Relaxed structures from a DFT study of octafluorocyclobutane adsorbed on bare Ti(0001)

They can include metastable forms and reference structures, such as a clean host or a free molecule. Learned potentials proposed many of the starting structures, and made any amorphous part.

A slab (C4F8Ti64, net moment 0.6 μB), relaxed in r2SCAN+rVV10 with the first 32 atoms held:
76
Lattice="11.7103 0 0 -5.8552 10.1414 0 0 0 28" pbc="T T F"
Ti 0 1.69 5
Ti 2.928 1.69 5
Ti 5.855 1.69 5
Ti 8.783 1.69 5
Ti -1.464 4.226 5
Ti 1.464 4.226 5
Ti 4.391 4.226 5
Ti 7.319 4.226 5
Ti -2.928 6.761 5
Ti 0 6.761 5
Ti 2.928 6.761 5
Ti 5.855 6.761 5
Ti -4.391 9.296 5
Ti -1.464 9.296 5
Ti 1.464 9.296 5
Ti 4.391 9.296 5
Ti 1.464 0.845 7.313
Ti 4.391 0.845 7.313
Ti 7.319 0.845 7.313
Ti 10.246 0.845 7.313
Ti 0 3.381 7.313
Ti 2.928 3.381 7.313
Ti 5.855 3.381 7.313
Ti 8.783 3.381 7.313
Ti -1.464 5.916 7.313
Ti 1.464 5.916 7.313
Ti 4.391 5.916 7.313
Ti 7.319 5.916 7.313
Ti -2.928 8.451 7.313
Ti 0 8.451 7.313
Ti 2.928 8.451 7.313
Ti 5.855 8.451 7.313
Ti 0.004 1.689 9.775
Ti 2.928 1.688 9.774
Ti 5.861 1.69 9.774
Ti 8.786 1.687 9.773
Ti -1.457 4.223 9.772
Ti 1.466 4.223 9.773
Ti 4.392 4.223 9.776
Ti 7.32 4.226 9.774
Ti -2.929 6.757 9.774
Ti 0.002 6.763 9.773
Ti 2.933 6.761 9.774
Ti 5.859 6.757 9.774
Ti -4.387 9.299 9.772
Ti -1.458 9.292 9.773
Ti 1.465 9.294 9.777
Ti 4.393 9.296 9.773
Ti 1.463 0.845 11.975
Ti 4.392 0.845 11.969
Ti 7.32 0.846 11.977
Ti 10.248 0.846 11.974
Ti -0.001 3.381 11.974
Ti 2.926 3.38 11.975
Ti 5.854 3.381 11.976
Ti 8.782 3.382 11.968
Ti -1.464 5.917 11.97
Ti 1.464 5.917 11.969
Ti 4.391 5.915 11.976
Ti 7.318 5.915 11.98
Ti -2.927 8.451 11.97
Ti 0.001 8.452 11.98
Ti 2.929 8.452 11.977
Ti 5.856 8.45 11.968
F 1.538 0.656 15.198
F -0.117 3.628 15.197
F 10.64 1.152 15.563
F 2.489 3.132 15.576
C 1.246 1.173 16.404
C 0.168 3.109 16.403
C -0.262 1.602 16.525
C 1.674 2.679 16.532
F 1.691 0.366 17.363
F -0.283 3.913 17.362
F 10.937 1.318 17.728
F 2.179 2.96 17.739

A slab (C4F8Ti64, net moment 0.6 μB), relaxed in r2SCAN+rVV10 with the first 32 atoms held:
76
Lattice="11.7103 0 0 -5.8552 10.1414 0 0 0 28" pbc="T T F"
Ti 0 1.69 5
Ti 2.928 1.69 5
Ti 5.855 1.69 5
Ti 8.783 1.69 5
Ti -1.464 4.226 5
Ti 1.464 4.226 5
Ti 4.391 4.226 5
Ti 7.319 4.226 5
Ti -2.928 6.761 5
Ti 0 6.761 5
Ti 2.928 6.761 5
Ti 5.855 6.761 5
Ti -4.391 9.296 5
Ti -1.464 9.296 5
Ti 1.464 9.296 5
Ti 4.391 9.296 5
Ti 1.464 0.845 7.313
Ti 4.391 0.845 7.313
Ti 7.319 0.845 7.313
Ti 10.246 0.845 7.313
Ti 0 3.381 7.313
Ti 2.928 3.381 7.313
Ti 5.855 3.381 7.313
Ti 8.783 3.381 7.313
Ti -1.464 5.916 7.313
Ti 1.464 5.916 7.313
Ti 4.391 5.916 7.313
Ti 7.319 5.916 7.313
Ti -2.928 8.451 7.313
Ti 0 8.451 7.313
Ti 2.928 8.451 7.313
Ti 5.855 8.451 7.313
Ti 0.004 1.69 9.774
Ti 2.926 1.689 9.774
Ti 5.858 1.691 9.774
Ti 8.784 1.69 9.774
Ti -1.461 4.224 9.772
Ti 1.466 4.226 9.773
Ti 4.392 4.223 9.775
Ti 7.32 4.227 9.776
Ti -2.93 6.76 9.774
Ti 0.001 6.763 9.773
Ti 2.932 6.763 9.774
Ti 5.859 6.759 9.774
Ti -4.389 9.3 9.774
Ti -1.46 9.293 9.774
Ti 1.465 9.295 9.777
Ti 4.391 9.297 9.774
Ti 1.461 0.847 11.978
Ti 4.39 0.846 11.971
Ti 7.318 0.847 11.976
Ti 10.245 0.849 11.973
Ti -0.001 3.384 11.971
Ti 2.926 3.381 11.973
Ti 5.854 3.381 11.976
Ti 8.782 3.384 11.973
Ti -1.465 5.918 11.97
Ti 1.464 5.919 11.97
Ti 4.39 5.916 11.975
Ti 7.317 5.917 11.98
Ti -2.93 8.453 11.972
Ti -0.001 8.452 11.979
Ti 2.927 8.454 11.978
Ti 5.853 8.452 11.97
F 1.197 0.629 15.255
F 0.294 3.898 15.288
F 2.718 2.806 15.609
F 10.501 1.722 15.69
C 1.066 1.192 16.468
C 0.477 3.327 16.491
C -0.293 1.964 16.629
C 1.842 2.554 16.584
F 1.333 0.296 17.415
F 0.253 4.216 17.456
F -0.825 1.804 17.846
F 2.428 2.702 17.778

A slab (C4F8Ti64, net moment 0.6 μB), relaxed in r2SCAN+rVV10 with the first 32 atoms held:
76
Lattice="11.7103 0 0 -5.8552 10.1414 0 0 0 28" pbc="T T F"
Ti 0 1.69 5
Ti 2.928 1.69 5
Ti 5.855 1.69 5
Ti 8.783 1.69 5
Ti -1.464 4.226 5
Ti 1.464 4.226 5
Ti 4.391 4.226 5
Ti 7.319 4.226 5
Ti -2.928 6.761 5
Ti 0 6.761 5
Ti 2.928 6.761 5
Ti 5.855 6.761 5
Ti -4.391 9.296 5
Ti -1.464 9.296 5
Ti 1.464 9.296 5
Ti 4.391 9.296 5
Ti 1.464 0.845 7.313
Ti 4.391 0.845 7.313
Ti 7.319 0.845 7.313
Ti 10.246 0.845 7.313
Ti 0 3.381 7.313
Ti 2.928 3.381 7.313
Ti 5.855 3.381 7.313
Ti 8.783 3.381 7.313
Ti -1.464 5.916 7.313
Ti 1.464 5.916 7.313
Ti 4.391 5.916 7.313
Ti 7.319 5.916 7.313
Ti -2.928 8.451 7.313
Ti 0 8.451 7.313
Ti 2.928 8.451 7.313
Ti 5.855 8.451 7.313
Ti 0.002 1.687 9.774
Ti 2.93 1.69 9.776
Ti 5.856 1.688 9.774
Ti 8.787 1.689 9.775
Ti -1.464 4.225 9.774
Ti 1.469 4.223 9.772
Ti 4.391 4.222 9.773
Ti 7.316 4.222 9.776
Ti -2.926 6.755 9.774
Ti -0.004 6.756 9.773
Ti 2.928 6.764 9.772
Ti 5.86 6.762 9.774
Ti -4.391 9.297 9.772
Ti -1.461 9.298 9.77
Ti 1.467 9.292 9.774
Ti 4.392 9.294 9.777
Ti 1.464 0.846 11.975
Ti 4.389 0.841 11.973
Ti 7.317 0.845 11.972
Ti 10.246 0.846 11.977
Ti -0.003 3.382 11.97
Ti 2.924 3.382 11.977
Ti 5.848 3.378 11.976
Ti 8.779 3.38 11.976
Ti -1.467 5.915 11.98
Ti 1.461 5.918 11.969
Ti 4.39 5.917 11.967
Ti 7.316 5.914 11.977
Ti -2.929 8.448 11.965
Ti -0.002 8.45 11.969
Ti 2.927 8.452 11.979
Ti 5.855 8.453 11.976
F 4.282 0.522 15.261
F 2.807 3.558 15.251
F 2.147 0.963 15.525
F 4.918 3.105 15.647
C 3.39 1.256 15.931
C 3.651 2.804 15.96
C 3.514 1.225 17.495
C 3.421 2.793 17.513
F 2.191 3.214 17.835
F 4.718 0.793 17.89
F 2.553 0.573 18.144
F 4.333 3.428 18.245

A slab (C4F8Ti64, net moment 11 μB), relaxed in r2SCAN+rVV10 with the first 32 atoms held:
76
Lattice="11.7103 0 0 -5.8552 10.1414 0 0 0 28" pbc="T T F"
Ti 0 1.69 5
Ti 2.928 1.69 5
Ti 5.855 1.69 5
Ti 8.783 1.69 5
Ti -1.464 4.226 5
Ti 1.464 4.226 5
Ti 4.391 4.226 5
Ti 7.319 4.226 5
Ti -2.928 6.761 5
Ti 0 6.761 5
Ti 2.928 6.761 5
Ti 5.855 6.761 5
Ti -4.391 9.296 5
Ti -1.464 9.296 5
Ti 1.464 9.296 5
Ti 4.391 9.296 5
Ti 1.464 0.845 7.313
Ti 4.391 0.845 7.313
Ti 7.319 0.845 7.313
Ti 10.246 0.845 7.313
Ti 0 3.381 7.313
Ti 2.928 3.381 7.313
Ti 5.855 3.381 7.313
Ti 8.783 3.381 7.313
Ti -1.464 5.916 7.313
Ti 1.464 5.916 7.313
Ti 4.391 5.916 7.313
Ti 7.319 5.916 7.313
Ti -2.928 8.451 7.313
Ti 0 8.451 7.313
Ti 2.928 8.451 7.313
Ti 5.855 8.451 7.313
Ti 8.766 1.642 9.691
Ti 1.493 4.139 9.741
Ti -1.403 4.255 9.722
Ti -0.061 6.737 9.728
Ti 2.928 6.775 9.666
Ti 1.463 9.253 9.692
Ti 2.985 1.721 9.798
Ti 5.876 1.698 9.756
Ti -0.073 1.778 9.798
Ti 4.38 4.19 9.755
Ti 7.305 4.271 9.75
Ti -2.965 6.744 9.754
Ti 5.929 6.79 9.774
Ti -4.409 9.336 9.768
Ti -1.479 9.293 9.779
Ti 4.439 9.257 9.758
Ti 1.477 5.926 11.793
Ti 4.39 5.96 11.829
Ti 7.331 0.748 11.856
Ti 10.217 0.81 11.915
Ti 1.446 0.929 11.946
Ti 8.847 3.299 11.919
Ti 0.022 8.436 11.884
Ti 2.922 8.432 11.877
Ti 4.414 0.853 11.99
Ti 2.921 3.433 12.022
Ti 5.834 3.361 12.006
Ti -1.56 5.994 12.048
Ti 5.934 8.484 12.047
Ti 0.004 3.529 12.061
Ti -2.962 8.493 12.09
Ti 7.196 5.839 12.351
F -0.051 0.129 13.179
F 2.939 0.154 13.2
F 4.35 2.539 13.22
F 1.444 2.575 13.23
F 7.342 3.953 13.261
F -1.519 4.229 13.263
C -4.341 7.697 13.395
C -2.947 6.892 13.478
C 6.922 6.843 14.473
C -3.552 6.221 14.594
F 5.836 6.916 15.248
F 8.62 5.257 15.371

A slab (C4F8Ti64, net moment 14.6 μB), relaxed in rev-vdW-DF2 with the first 32 atoms held:
76
Lattice="11.6682 0 0 -5.8341 10.1049 0 0 0 27.8992" pbc="T T F"
Ti 0 1.684 4.982
Ti 2.917 1.684 4.982
Ti 5.834 1.684 4.982
Ti 8.751 1.684 4.982
Ti -1.459 4.211 4.982
Ti 1.459 4.211 4.982
Ti 4.375 4.211 4.982
Ti 7.293 4.211 4.982
Ti -2.917 6.737 4.982
Ti 0 6.737 4.982
Ti 2.917 6.737 4.982
Ti 5.834 6.737 4.982
Ti -4.375 9.262 4.982
Ti -1.459 9.262 4.982
Ti 1.459 9.262 4.982
Ti 4.375 9.262 4.982
Ti 1.459 0.842 7.287
Ti 4.375 0.842 7.287
Ti 7.293 0.842 7.287
Ti 10.209 0.842 7.287
Ti 0 3.369 7.287
Ti 2.918 3.369 7.287
Ti 5.834 3.369 7.287
Ti 8.751 3.369 7.287
Ti -1.459 5.895 7.287
Ti 1.459 5.895 7.287
Ti 4.375 5.895 7.287
Ti 7.293 5.895 7.287
Ti -2.917 8.421 7.287
Ti 0 8.421 7.287
Ti 2.918 8.421 7.287
Ti 5.834 8.421 7.287
Ti -0.012 1.69 9.681
Ti 2.904 1.691 9.68
Ti 5.826 1.694 9.679
Ti 8.739 1.689 9.679
Ti -1.467 4.217 9.679
Ti 1.447 4.216 9.679
Ti 4.362 4.216 9.681
Ti 7.279 4.221 9.679
Ti -2.935 6.74 9.678
Ti -0.013 6.748 9.679
Ti 2.91 6.745 9.679
Ti 5.825 6.74 9.679
Ti -4.385 9.272 9.679
Ti -1.467 9.266 9.679
Ti 1.445 9.268 9.682
Ti 4.362 9.271 9.679
Ti 1.46 0.841 11.837
Ti 4.38 0.841 11.831
Ti 7.294 0.842 11.84
Ti 10.209 0.841 11.838
Ti 0.001 3.368 11.837
Ti 2.918 3.367 11.838
Ti 5.835 3.369 11.839
Ti 8.75 3.369 11.832
Ti -1.46 5.897 11.834
Ti 1.461 5.897 11.832
Ti 4.378 5.893 11.839
Ti 7.292 5.893 11.844
Ti -2.914 8.417 11.834
Ti 0.001 8.42 11.845
Ti 2.919 8.42 11.84
Ti 5.834 8.418 11.832
F 1.609 0.62 15.257
F -0.072 3.611 15.259
F 10.655 1.114 15.625
F 2.551 3.117 15.619
C 1.316 1.144 16.47
C 0.224 3.087 16.472
C -0.201 1.569 16.595
C 1.742 2.661 16.592
F 1.771 0.336 17.438
F -0.228 3.894 17.442
F -0.717 1.278 17.805
F 2.262 2.952 17.801

A slab (C4F8Ti64, net moment 4.5 μB), relaxed in vdW-DF2 with the first 32 atoms held:
76
Lattice="11.8977 0 0 -5.9488 10.3037 0 0 0 28.448" pbc="T T F"
Ti 0 1.717 5.08
Ti 2.975 1.717 5.08
Ti 5.949 1.717 5.08
Ti 8.924 1.717 5.08
Ti -1.487 4.294 5.08
Ti 1.487 4.294 5.08
Ti 4.461 4.294 5.08
Ti 7.436 4.294 5.08
Ti -2.975 6.869 5.08
Ti 0 6.869 5.08
Ti 2.975 6.869 5.08
Ti 5.949 6.869 5.08
Ti -4.461 9.445 5.08
Ti -1.487 9.445 5.08
Ti 1.487 9.445 5.08
Ti 4.461 9.445 5.08
Ti 1.487 0.859 7.43
Ti 4.461 0.859 7.43
Ti 7.436 0.859 7.43
Ti 10.41 0.859 7.43
Ti 0 3.435 7.43
Ti 2.975 3.435 7.43
Ti 5.949 3.435 7.43
Ti 8.924 3.435 7.43
Ti -1.487 6.011 7.43
Ti 1.487 6.011 7.43
Ti 4.461 6.011 7.43
Ti 7.436 6.011 7.43
Ti -2.975 8.586 7.43
Ti 0 8.586 7.43
Ti 2.975 8.586 7.43
Ti 5.949 8.586 7.43
Ti -0.012 1.721 9.867
Ti 2.967 1.727 9.868
Ti 5.945 1.725 9.867
Ti 8.917 1.722 9.869
Ti -1.496 4.303 9.867
Ti 1.482 4.298 9.868
Ti 4.452 4.299 9.869
Ti 7.426 4.3 9.868
Ti -2.985 6.874 9.867
Ti -0.01 6.876 9.868
Ti 2.97 6.878 9.867
Ti 5.94 6.873 9.868
Ti -4.467 9.449 9.867
Ti -1.495 9.449 9.868
Ti 1.478 9.45 9.87
Ti 4.453 9.454 9.869
Ti 1.491 0.856 12.058
Ti 4.469 0.857 12.061
Ti 7.441 0.858 12.069
Ti 10.414 0.858 12.071
Ti 0.002 3.435 12.059
Ti 2.979 3.435 12.07
Ti 5.952 3.434 12.069
Ti 8.925 3.435 12.064
Ti -1.486 6.013 12.068
Ti 1.492 6.013 12.061
Ti 4.465 6.01 12.069
Ti 7.439 6.01 12.069
Ti -2.969 8.582 12.067
Ti 0.003 8.586 12.071
Ti 2.979 8.586 12.069
Ti 5.953 8.584 12.063
F 1.851 0.694 15.54
F 0.081 3.838 15.541
F 11.111 1.279 15.794
F 2.723 3.255 15.755
C 1.527 1.293 16.732
C 0.425 3.249 16.732
C -0.002 1.721 16.819
C 1.955 2.822 16.798
F 1.97 0.526 17.762
F -0.001 4.026 17.762
F -0.58 1.395 18.011
F 2.552 3.159 17.977

A slab (C4F8Ti64, net moment 9.4 μB), relaxed in rev-vdW-DF2 with the first 32 atoms held:
76
Lattice="11.6682 0 0 -5.8341 10.1049 0 0 0 27.8992" pbc="T T F"
Ti 0 1.684 4.982
Ti 2.917 1.684 4.982
Ti 5.834 1.684 4.982
Ti 8.751 1.684 4.982
Ti -1.459 4.211 4.982
Ti 1.459 4.211 4.982
Ti 4.375 4.211 4.982
Ti 7.293 4.211 4.982
Ti -2.917 6.737 4.982
Ti 0 6.737 4.982
Ti 2.917 6.737 4.982
Ti 5.834 6.737 4.982
Ti -4.375 9.262 4.982
Ti -1.459 9.262 4.982
Ti 1.459 9.262 4.982
Ti 4.375 9.262 4.982
Ti 1.459 0.842 7.287
Ti 4.375 0.842 7.287
Ti 7.293 0.842 7.287
Ti 10.209 0.842 7.287
Ti 0 3.369 7.287
Ti 2.918 3.369 7.287
Ti 5.834 3.369 7.287
Ti 8.751 3.369 7.287
Ti -1.459 5.895 7.287
Ti 1.459 5.895 7.287
Ti 4.375 5.895 7.287
Ti 7.293 5.895 7.287
Ti -2.917 8.421 7.287
Ti 0 8.421 7.287
Ti 2.918 8.421 7.287
Ti 5.834 8.421 7.287
Ti 8.73 1.615 9.586
Ti -1.385 4.248 9.647
Ti 2.943 6.736 9.584
Ti 1.455 9.195 9.589
Ti 5.884 1.719 9.692
Ti 1.466 4.13 9.683
Ti 4.377 4.17 9.667
Ti 7.279 4.26 9.678
Ti -2.957 6.716 9.662
Ti -0.098 6.759 9.65
Ti 5.929 6.761 9.696
Ti 4.42 9.212 9.682
Ti -4.392 9.317 9.702
Ti -1.44 9.264 9.701
Ti 2.965 1.724 9.763
Ti -0.087 1.768 9.752
Ti 7.324 0.721 11.746
Ti 1.435 5.96 11.691
Ti 4.369 5.957 11.738
Ti 10.134 0.802 11.829
Ti 8.802 3.294 11.801
Ti 0.052 8.443 11.831
Ti 2.889 8.387 11.788
Ti 1.429 0.94 11.905
Ti 4.418 0.862 11.915
Ti 5.811 3.397 11.931
Ti -1.555 5.951 11.917
Ti -0.015 3.54 12.014
Ti 2.914 3.491 11.951
Ti 5.904 8.44 11.956
Ti -2.931 8.476 11.989
Ti 7.178 5.819 12.282
F 11.566 0.119 13.113
F 2.944 0.171 13.14
F 1.436 2.614 13.187
F 4.342 2.56 13.154
F 7.333 3.918 13.205
F -1.565 4.204 13.193
C -4.303 7.696 13.301
C -2.907 6.887 13.386
C 6.911 6.858 14.395
C -3.512 6.233 14.519
F 5.839 6.967 15.199
F -3.045 5.287 15.331

A slab (C4F8Ti64, net moment 3.1 μB), relaxed in vdW-DF2 with the first 32 atoms held:
76
Lattice="11.8977 0 0 -5.9488 10.3037 0 0 0 28.448" pbc="T T F"
Ti 0 1.717 5.08
Ti 2.975 1.717 5.08
Ti 5.949 1.717 5.08
Ti 8.924 1.717 5.08
Ti -1.487 4.294 5.08
Ti 1.487 4.294 5.08
Ti 4.461 4.294 5.08
Ti 7.436 4.294 5.08
Ti -2.975 6.869 5.08
Ti 0 6.869 5.08
Ti 2.975 6.869 5.08
Ti 5.949 6.869 5.08
Ti -4.461 9.445 5.08
Ti -1.487 9.445 5.08
Ti 1.487 9.445 5.08
Ti 4.461 9.445 5.08
Ti 1.487 0.859 7.43
Ti 4.461 0.859 7.43
Ti 7.436 0.859 7.43
Ti 10.41 0.859 7.43
Ti 0 3.435 7.43
Ti 2.975 3.435 7.43
Ti 5.949 3.435 7.43
Ti 8.924 3.435 7.43
Ti -1.487 6.011 7.43
Ti 1.487 6.011 7.43
Ti 4.461 6.011 7.43
Ti 7.436 6.011 7.43
Ti -2.975 8.586 7.43
Ti 0 8.586 7.43
Ti 2.975 8.586 7.43
Ti 5.949 8.586 7.43
Ti 8.895 1.651 9.775
Ti -1.423 4.325 9.832
Ti 4.456 4.254 9.846
Ti -0.086 6.884 9.833
Ti 2.989 6.874 9.769
Ti 1.489 9.392 9.773
Ti 5.998 1.743 9.89
Ti -0.088 1.802 9.947
Ti 1.492 4.218 9.871
Ti 7.432 4.346 9.868
Ti -3.016 6.86 9.855
Ti 6.046 6.884 9.891
Ti -1.484 9.439 9.897
Ti 4.513 9.386 9.867
Ti -4.472 9.496 9.898
Ti 3.023 1.76 9.962
Ti 1.469 6.073 11.932
Ti 7.47 0.727 11.988
Ti 8.979 3.336 12.035
Ti 4.443 6.066 11.955
Ti 0.06 8.607 12.046
Ti 2.947 8.55 12.013
Ti 10.32 0.807 12.057
Ti 1.451 0.954 12.141
Ti 5.912 3.467 12.145
Ti -1.571 6.071 12.138
Ti 4.512 0.868 12.156
Ti -0.012 3.606 12.241
Ti 2.97 3.563 12.185
Ti -2.989 8.644 12.243
Ti 6.02 8.592 12.188
Ti 7.303 5.918 12.542
F 11.776 0.113 13.363
F 3.002 0.17 13.401
F 4.434 2.61 13.405
F 1.46 2.671 13.44
F -1.591 4.27 13.441
F 7.467 3.978 13.456
C -2.942 7.008 13.625
C -4.409 7.821 13.568
C 7.154 7.028 14.73
C -3.504 6.404 14.808
F 6.078 7.095 15.569
F -2.989 5.48 15.651
